Relaxed point defects in Ba6Sr21O26 (Fm-3m)

Each is one defect in a periodic cell, named by the atoms that it adds and removes. Nearby atoms may have rearranged, and its site needn't be the most stable one. Unless it was free, the lattice is the bulk crystal's, which may come from another functional.

One Ba vacancy (Ba5O26Sr21), relaxed in r2SCAN:
52
Lattice="-7.8675 0 7.8675 0 -7.8675 7.8675 15.7351 15.7351 -15.7351" pbc="T T T"
O 15.714 13.056 -13.056
Sr 13.066 10.523 -10.523
O 15.714 10.547 -10.547
Sr 10.513 13.14 -10.463
O 13.095 13.112 -10.491
Sr 7.89 7.868 -7.868
O 10.528 7.868 -7.868
Ba 13.001 7.868 -7.868
O 7.887 10.484 -7.868
Sr 10.516 10.479 -7.868
O 10.522 12.885 -7.868
Ba 7.915 12.984 -7.868
O 7.887 7.868 -5.251
Sr 10.516 7.868 -5.256
Sr 7.867 5.246 -5.246
O 10.488 5.238 -5.238
Sr 13.066 5.212 -5.212
Sr 7.867 10.489 -5.246
Ba 7.915 7.868 -2.751
O 10.522 7.868 -2.85
Sr 5.199 5.212 -2.655
O 7.846 5.188 -2.68
O 5.222 7.868 -2.658
Sr 2.645 2.595 -2.595
O 5.227 2.623 -2.623
Sr 7.867 2.622 -2.622
O 10.488 2.63 -2.63
Sr 2.649 7.868 -2.611
O 5.494 0 0
Sr 5.14 2.524 0
Ba 0.047 2.751 0
O 2.654 2.85 0
O 5.222 5.21 0
O 0.019 5.251 0
Sr 2.649 5.256 0
Sr 5.14 0 2.524
Sr 2.645 -2.595 2.595
O 5.227 -2.623 2.623
Sr 2.645 2.595 2.595
O 5.227 2.623 2.623
O -2.645 0 2.658
O -0.021 2.68 2.68
Ba 0.047 0 2.751
O 2.654 0 2.85
Sr -0.001 -2.622 5.246
O 2.621 -2.63 5.238
Sr -2.727 0 5.343
O 0.019 0 5.251
O -2.645 -5.21 7.868
Sr -2.727 -2.524 7.868
O -5.247 -5.238 10.497
Sr -2.669 -5.212 10.523
